Relaxed structures: MoN on ZnS(001)

The contact is strained to fit the semiconductor's face, in one or more orientations, and the learned potential PET-MAD chose the terminations. DFT then relaxed each cell, with the semiconductor's middle held.

A periodic cell with two interfaces (Mo43N45S40Zn38), relaxed in r2SCAN:
166
Lattice="3.8099 3.8099 0 -11.4297 7.6198 0 -2.0398 0.114 34.7794" pbc="T T T"
S 0 1.905 0.674
S -7.62 5.715 0.674
S -3.81 5.715 0.674
S 0 5.715 0.674
S -7.62 9.525 0.674
Zn -1.905 1.905 2.021
Zn -5.715 5.715 2.021
Zn -1.905 5.715 2.021
Zn -9.525 9.525 2.021
Zn -5.715 9.525 2.021
S -5.715 3.81 3.368
S -1.905 3.81 3.368
S 1.905 3.81 3.368
S -9.525 7.62 3.368
S -5.715 7.62 3.368
Zn -3.81 3.81 4.715
Zn 0 3.81 4.715
Zn -11.43 7.62 4.715
Zn -7.62 7.62 4.715
Zn -3.81 7.62 4.715
S 0.007 1.91 6.042
S -7.575 9.516 6.049
S -7.621 5.702 6.109
S -3.822 5.727 6.088
S -0.045 5.715 6.057
Zn -1.924 1.992 7.325
Zn -9.489 9.431 7.333
Zn -5.708 5.72 7.47
Zn -1.935 5.721 7.45
Zn -5.72 9.489 7.472
S 1.928 3.806 8.514
S -5.563 3.785 8.817
S -2.03 3.793 8.839
S -9.502 7.63 8.818
S -5.891 7.616 8.874
Zn 0.015 3.91 9.777
Zn -3.828 7.738 9.79
Zn -11.539 7.735 9.917
Mo -3.8 3.478 10.839
Mo -7.919 7.665 10.868
N 0.798 3.903 11.503
N -8.35 9.489 11.544
N -4.198 5.186 11.64
N -1.236 5.986 11.592
N -3.394 8.102 11.601
N -0.001 0.889 11.653
N -9.219 6.425 11.671
N -2.099 3.029 11.814
N -6.253 7.267 11.903
Mo -0.193 2.615 12.687
Mo 2.388 3.451 12.668
Mo -2.434 4.901 12.748
Mo -6.663 9.127 12.716
Mo 0.461 5.486 12.802
Mo -4.444 6.823 12.766
Mo -9.744 8.262 12.799
Mo -5.65 3.909 12.862
Mo -7.504 5.885 12.85
N -1.635 1.262 14.161
N 1.339 2.219 14.174
N -3.759 3.476 14.219
N -0.774 4.3 14.179
N -10.943 6.916 14.164
N -4.912 8.489 14.232
N -5.906 5.545 14.264
N -2.825 6.473 14.297
N -7.926 7.819 14.326
Mo -3.314 1.707 15.435
Mo -0.355 2.647 15.421
Mo -8.851 11.074 15.425
Mo -2.469 4.686 15.471
Mo -7.654 6.085 15.457
Mo -4.555 6.732 15.466
Mo -9.708 8.138 15.479
Mo -6.507 9.048 15.604
Mo -5.287 4.065 15.726
N -1.548 1.426 16.712
N -3.657 3.28 16.831
N -0.787 4.292 16.761
N -11.055 6.889 16.815
N -5.022 8.28 16.835
N -10.088 9.84 16.765
N -6.157 5.599 16.87
N -3.213 6.056 16.965
N -8.366 7.371 17.005
Mo -6.989 4.137 18
Mo -1.334 6.176 17.981
Mo -6.483 7.416 17.987
Mo -8.265 9.25 17.97
Mo 0.993 3.967 18.145
Mo -4.453 4.894 18.099
Mo -9.528 6.098 18.126
Mo -0.315 0.822 18.294
Mo -2.117 2.741 18.256
N -0.231 2.673 19.264
N -2.699 4.601 19.282
N -4.713 6.637 19.305
N -9.931 7.908 19.286
N -8.911 10.724 19.324
N -3.579 1.757 19.374
N -7.7 5.793 19.375
N -6.95 8.754 19.548
N -5.714 3.576 19.579
Mo -1.816 1.041 20.476
Mo -1.101 4.086 20.61
Mo -5.958 5.567 20.594
Mo -8.378 7.567 20.745
Mo -3.692 3.459 20.836
Mo -3.071 6.064 20.846
Mo -10.896 6.752 20.8
Mo -5.151 8.145 20.771
Mo -10.345 9.403 20.802
N 0.768 3.644 21.63
N -2.042 2.626 21.687
N -9.271 6.052 21.791
N -6.64 7.109 21.799
N -1.231 5.791 21.909
N -3.545 7.813 22.025
N -8.574 9.227 22.009
N -11.332 8.349 22.23
N -3.923 4.822 22.573
Mo -9.005 11.024 22.722
Mo -5.022 6.571 22.767
Mo -5.668 3.779 22.881
Mo -2.128 4.188 22.917
Mo -9.595 7.673 22.961
S -2.009 2.077 24.487
S -9.707 5.798 24.614
S -9.675 9.576 24.711
S -5.872 5.54 24.766
S -2.008 5.864 24.787
Zn -3.789 2.028 25.988
Zn -0.212 2.057 25.964
Zn -7.887 5.85 26.002
Zn -7.723 9.667 26.02
Zn -3.939 5.793 26.106
S -3.912 3.885 27.414
S -0.115 3.936 27.35
S -7.754 7.737 27.363
S -3.976 7.741 27.371
S -11.586 7.771 27.355
Zn -5.859 3.92 28.706
Zn -1.999 3.927 28.722
Zn 1.773 3.919 28.712
Zn -9.674 7.74 28.694
Zn -5.869 7.731 28.722
S -2.04 2.019 30.065
S -9.66 5.829 30.065
S -5.85 5.829 30.065
S -2.04 5.829 30.065
S -9.66 9.639 30.065
Zn -3.945 2.019 31.412
Zn -0.135 2.019 31.412
Zn -7.755 5.829 31.412
Zn -3.945 5.829 31.412
Zn -7.755 9.639 31.412
S -3.945 3.924 32.759
S -0.135 3.924 32.759
S -11.565 7.734 32.759
S -7.755 7.734 32.759
S -3.945 7.734 32.759
Zn -5.85 3.924 34.106
Zn -2.04 3.924 34.106
Zn 1.77 3.924 34.106
Zn -9.66 7.734 34.106
Zn -5.85 7.734 34.106
